Relaxed structures from a DFT study of these cases:
- bis(ethylcyclopentadienyl)ruthenium adsorbed on a full inhibitor layer of benzotriazole (bound by benzotriazole + OH* → C6H4N3* + H2O; 2.1 per nm²), less one molecule per cell, on amorphous SiO2 with 4.1 OH per nm²
- the reaction O-H* + Ru(EtCp)2 → O-Ru(EtCp)* + EtCpH (Ru(EtCp)2 = bis(ethylcyclopentadienyl)ruthenium) at a full inhibitor layer of benzotriazole (bound by benzotriazole + OH* → C6H4N3* + H2O; 2.1 per nm²), less one molecule per cell, on amorphous SiO2 with 4.1 OH per nm²
- the reaction [C6H4N3]* + Ru(EtCp)2 → EtCp* + [C6H4N3]Ru(EtCp) (Ru(EtCp)2 = bis(ethylcyclopentadienyl)ruthenium) at a full inhibitor layer of benzotriazole (bound by benzotriazole + OH* → C6H4N3* + H2O; 2.1 per nm²) on amorphous SiO2 with 4.1 OH per nm²
- the reaction [C6H4N3]* + Ru(EtCp)2 → EtCp* + [C6H4N3]Ru(EtCp) (Ru(EtCp)2 = bis(ethylcyclopentadienyl)ruthenium) at a full inhibitor layer of benzotriazole (bound by benzotriazole + OH* → C6H4N3* + H2O; 2.1 per nm²), less one molecule per cell, on amorphous SiO2 with 4.1 OH per nm²
- the reaction O-H* + Ru(EtCp)2 → O-Ru(EtCp)* + EtCpH (Ru(EtCp)2 = bis(ethylcyclopentadienyl)ruthenium) at a full inhibitor layer of benzotriazole (bound by benzotriazole + OH* → C6H4N3* + H2O; 2.1 per nm²) on amorphous SiO2 with 4.1 OH per nm²
- bis(ethylcyclopentadienyl)ruthenium adsorbed on a full inhibitor layer of benzotriazole (bound by benzotriazole + OH* → C6H4N3* + H2O; 2.1 per nm²) on amorphous SiO2 with 4.1 OH per nm²

They can include metastable forms and reference structures, such as a clean host or a free molecule. Learned potentials proposed many of the starting structures, and made any amorphous part.

A slab (C12H18N6O58Si29), relaxed in r2SCAN+rVV10 with the first 34 atoms held:
123
Lattice="12.0481 0 0 -0.1842 12.0409 0 0 0 27.5" pbc="T T F"
H 6.495 8.504 6
H 1.397 2.37 6.221
H 5.891 4.253 6.189
H 11.44 11.547 6.235
O 0.269 11.591 6.618
O 0.771 2.226 6.933
O 8.161 3.645 7.092
H 10.633 4.226 7.212
Si 6.606 3.958 7.436
Si 6.571 8.685 7.449
Si 0.771 0.764 7.654
O 7.192 10.182 7.743
H 2.94 4.14 7.884
Si 9.444 3.98 8.027
O 5.941 2.668 8.148
O 7.549 7.546 8.092
O 5.076 8.57 8.086
O 2.237 0.405 8.21
O 6.488 5.182 8.481
O 9.145 0.083 8.704
O 11.695 0.874 8.784
O 9.067 5.368 8.81
O 3.884 10.753 8.875
O 9.703 2.679 8.951
Si 7.654 6.183 8.968
Si 7.948 10.878 9
Si 3.326 0.06 9.347
Si 10.2 1.178 9.301
Si 4.285 9.267 9.312
O 8.806 9.659 9.647
O 2.968 8.441 9.835
O 6.863 11.426 10.101
O 5.329 9.28 10.562
O 2.308 11.819 10.685
Si 3.008 4.304 9.332
O 3.002 5.898 9.476
O 4.466 1.166 9.656
Si 5.355 2.515 9.662
O 4.379 3.75 9.985
O 1.798 3.607 10.156
O 7.311 6.448 10.523
Si 2.845 7.028 10.59
O 6.517 2.608 10.799
O 10.346 1.111 10.899
Si 9.208 9.482 11.213
O 1.408 6.802 11.313
O 11.717 3.315 11.542
O 10.686 10.025 11.492
O 4.135 7.038 11.589
O 9.013 3.194 11.744
Si 1.288 3.335 11.672
O 9.026 7.963 11.712
Si 7.11 11.475 11.716
Si 10.436 2.4 11.883
Si 7.683 7.09 11.948
Si 4.977 8.4 11.92
Si 7.596 2.425 11.992
Si 2.004 0.302 12.132
O 7.962 0.854 12.058
O 8.177 10.346 12.092
O 1.936 1.935 12.209
O 0.328 11.809 12.358
O 6.417 7.952 12.519
O 1.69 4.586 12.656
Si 1.176 6.135 12.784
Si 11.429 10.599 12.808
O 5.888 11.294 12.763
O 4.001 9.263 12.872
O 8.034 5.961 13.047
O 2.777 11.648 13.24
O 0.226 9.333 13.343
O 10.686 1.856 13.369
O 11.719 6.145 13.409
O 7.098 2.758 13.498
O 1.951 7.201 13.752
Si 3.366 10.307 13.94
O 10.36 11.256 13.863
Si 10.27 0.712 14.412
Si 1.155 8.497 14.378
Si 5.97 11.263 14.42
Si 8.546 5.897 14.571
O 8.795 1.068 14.92
Si 7.378 1.871 14.853
O 9.721 6.956 14.877
O 2.273 9.545 14.867
O 4.54 10.733 14.947
O 6.25 0.738 14.953
O 9.095 4.457 14.997
Si 11.303 6.552 14.959
O 7.182 10.384 14.99
H 7.104 9.431 15.167
O 0.127 7.842 15.45
H 8.585 3.86 15.59
N 7.102 6.307 15.55
N 11.424 0.956 15.733
N 0.482 0.21 15.807
N 6.223 5.324 15.784
H 11.169 4.531 15.91
N 6.677 7.533 15.851
H 6.753 3.679 16.019
O 11.64 5.37 16.003
O 7.33 2.875 16.12
C 5.146 5.946 16.292
C 5.438 7.335 16.354
N 11.415 2.084 16.454
H 3.675 4.375 16.617
C 1.26 0.891 16.666
C 3.905 5.43 16.697
H 2.906 11.765 16.824
C 4.508 8.241 16.892
H 4.726 9.296 16.963
C 2.554 0.609 17.143
C 0.562 2.064 17.073
C 2.998 6.336 17.186
C 3.303 7.719 17.293
H 2.012 5.995 17.48
H 2.548 8.384 17.697
C 3.098 1.514 18.02
C 1.134 2.973 17.982
H 0.599 3.862 18.295
H 4.095 1.342 18.41
C 2.395 2.678 18.437
H 2.879 3.351 19.135
